Relaxed surfaces of Hf2Al (P63/mmc)

Miller indices refer to the conventional cell with roughly a = 4.8 Å, c = 5.9 Å. A slab's termination, or an adsorbate's site, needn't be the most stable one. Unless it was free, the lattice is the bulk crystal's, which may come from another functional.

A (11-20) slab (10 Al and 20 Hf atoms), relaxed in r2SCAN:
30
Lattice="5.8877 0 0 0 8.3447 0 0 0 24.6356" pbc="T T F"
Hf 4.416 2.847 7.449
Hf 1.472 5.498 7.449
Al 1.472 2.664 7.459
Al 4.416 5.681 7.459
Hf 0 0 7.662
Hf 2.944 0 7.662
Hf 0 4.172 9.844
Hf 2.944 4.172 9.844
Hf 1.472 1.389 9.945
Al 4.416 1.426 9.886
Al 1.472 6.919 9.886
Hf 4.416 6.956 9.945
Hf 0 0 12.318
Hf 2.944 0 12.318
Al 1.472 2.817 12.318
Hf 4.416 2.769 12.318
Al 4.416 5.527 12.318
Hf 1.472 5.576 12.318
Hf 1.472 1.389 14.691
Al 4.416 1.426 14.749
Al 1.472 6.919 14.749
Hf 4.416 6.956 14.691
Hf 0 4.172 14.791
Hf 2.944 4.172 14.791
Hf 0 0 16.974
Hf 2.944 0 16.974
Al 1.472 2.664 17.177
Hf 4.416 2.847 17.186
Hf 1.472 5.498 17.186
Al 4.416 5.681 17.177

A (10-12) slab (10 Al and 20 Hf atoms), relaxed in r2SCAN:
30
Lattice="4.8178 0 0 0 10.2127 0 0 0 25.4233" pbc="T T F"
Al 2.409 1.438 7.516
Hf 0 6.735 7.523
Hf 0 3.338 7.956
Hf 2.409 8.517 8.061
Al 2.409 5.37 8.228
Hf 0 0.284 8.307
Hf 2.409 3.115 9.893
Al 0 8.245 9.944
Hf 0 5.125 10.202
Hf 2.409 10.147 10.372
Al 0 1.959 10.692
Hf 2.409 7.08 10.722
Al 2.409 4.799 12.28
Hf 0 9.922 12.358
Hf 2.409 1.682 12.712
Hf 0 6.789 12.712
Hf 0 3.656 13.065
Al 2.409 8.778 13.144
Al 0 1.405 14.731
Hf 2.409 6.498 14.701
Hf 2.409 3.43 15.051
Hf 0 8.452 15.221
Hf 2.409 0.249 15.53
Al 0 5.332 15.48
Hf 0 3.08 17.116
Al 2.409 8.207 17.196
Hf 2.409 5.06 17.363
Hf 0 0.026 17.467
Al 2.409 1.927 17.908
Hf 0 6.842 17.901

A (10-10) slab (16 Al and 32 Hf atoms), relaxed in r2SCAN:
48
Lattice="5.8877 0 0 0 9.6356 0 0 0 31.6894" pbc="T T F"
Hf 0.036 0 7.862
Hf 2.908 0 7.862
Al 4.416 2.306 8.808
Al 4.416 7.329 8.808
Hf 1.472 2.465 8.882
Hf 1.472 7.17 8.882
Hf 4.416 4.818 10.071
Al 1.472 4.818 10.343
Al 1.472 0 10.357
Hf 4.416 0 10.425
Hf 0.011 2.435 11.62
Hf 2.933 2.435 11.62
Hf 0.011 7.2 11.62
Hf 2.933 7.2 11.62
Al 4.416 4.818 12.933
Hf 1.472 0 13.098
Hf 1.472 4.818 13.084
Al 4.416 0 13.159
Hf 4.416 2.445 14.436
Hf 4.416 7.191 14.436
Al 1.472 2.411 14.465
Al 1.472 7.225 14.465
Hf 0.022 4.818 15.833
Hf 2.922 4.818 15.833
Hf 2.965 0 15.856
Hf 5.866 0 15.856
Al 4.416 2.407 17.224
Al 4.416 7.229 17.224
Hf 1.472 2.373 17.253
Hf 1.472 7.262 17.253
Al 1.472 4.818 18.53
Hf 4.416 0 18.605
Hf 4.416 4.818 18.591
Al 1.472 0 18.757
Hf 2.955 2.382 20.069
Hf 5.877 2.382 20.069
Hf 2.955 7.253 20.069
Hf 5.877 7.253 20.069
Al 4.416 0 21.347
Hf 1.472 4.818 21.265
Al 4.416 4.818 21.333
Hf 1.472 0 21.619
Hf 4.416 2.352 22.807
Hf 4.416 7.283 22.807
Al 1.472 2.511 22.882
Al 1.472 7.124 22.882
Hf 2.98 4.818 23.828
Hf 5.851 4.818 23.828

A (21-30) slab (28 Al and 56 Hf atoms), relaxed in r2SCAN:
84
Lattice="5.8877 0 0 0 25.4934 0 0 0 26.039" pbc="T T F"
Hf 0.04 25.368 7.78
Hf 2.904 25.368 7.78
Al 4.416 9.898 8.037
Hf 1.472 22.676 8.019
Al 4.416 22.863 8.013
Hf 1.472 9.957 8.139
Hf 4.416 20.085 8.491
Al 1.472 7.171 8.586
Hf 4.416 7.223 8.567
Al 1.472 19.883 8.562
Hf 0.011 4.608 9.24
Hf 2.933 4.608 9.24
Hf 2.946 17.337 9.21
Hf 5.886 17.337 9.21
Al 4.416 1.944 9.338
Hf 1.472 14.479 9.451
Al 4.416 14.713 9.503
Hf 1.472 1.837 9.61
Hf 4.416 11.908 9.905
Al 1.472 11.793 10.171
Al 1.472 24.556 10.174
Hf 4.416 24.684 10.211
Hf 2.958 9.107 10.602
Hf 5.873 9.107 10.602
Hf 2.945 21.86 10.59
Hf 5.887 21.86 10.59
Al 4.416 19.149 11.135
Al 4.416 6.346 11.242
Hf 1.472 19.097 11.237
Hf 1.472 6.396 11.291
Al 1.472 16.303 11.641
Hf 4.416 3.567 11.7
Al 1.472 3.656 11.736
Hf 4.416 16.404 11.711
Hf 0.021 13.654 12.097
Hf 2.923 13.654 12.097
Hf 0.053 0.913 12.242
Hf 2.891 0.913 12.242
Al 4.416 10.955 12.595
Hf 1.472 10.888 12.772
Al 4.416 23.641 12.775
Hf 1.472 23.676 12.783
Hf 4.416 8.232 13.267
Hf 4.416 20.938 13.256
Al 1.472 20.973 13.264
Al 1.472 8.165 13.444
Hf 2.997 18.207 13.797
Hf 5.835 18.207 13.797
Hf 2.965 5.466 13.942
Hf 5.867 5.466 13.942
Hf 1.472 2.716 14.328
Al 4.416 15.464 14.303
Hf 1.472 15.553 14.339
Al 4.416 2.817 14.398
Hf 4.416 12.724 14.748
Hf 4.416 0.023 14.802
Al 1.472 12.774 14.797
Al 1.472 25.465 14.904
Hf 0.014 10.013 15.437
Hf 2.929 10.013 15.437
Hf 0.001 22.754 15.449
Hf 2.943 22.754 15.449
Hf 1.472 19.93 15.828
Al 4.416 7.327 15.868
Al 4.416 20.058 15.865
Hf 1.472 7.212 16.134
Hf 4.416 17.283 16.429
Al 1.472 4.407 16.536
Hf 4.416 4.642 16.588
Al 1.472 17.176 16.701
Hf 0.002 1.783 16.829
Hf 2.942 1.783 16.829
Hf 2.955 14.512 16.799
Hf 5.877 14.512 16.799
Hf 1.472 11.897 17.472
Al 4.416 11.949 17.453
Hf 1.472 24.529 17.548
Al 4.416 24.73 17.477
Hf 4.416 9.163 17.9
Al 1.472 9.222 18.002
Al 1.472 21.75 18.026
Hf 4.416 21.938 18.02
Hf 2.983 19.245 18.259
Hf 5.848 19.245 18.259
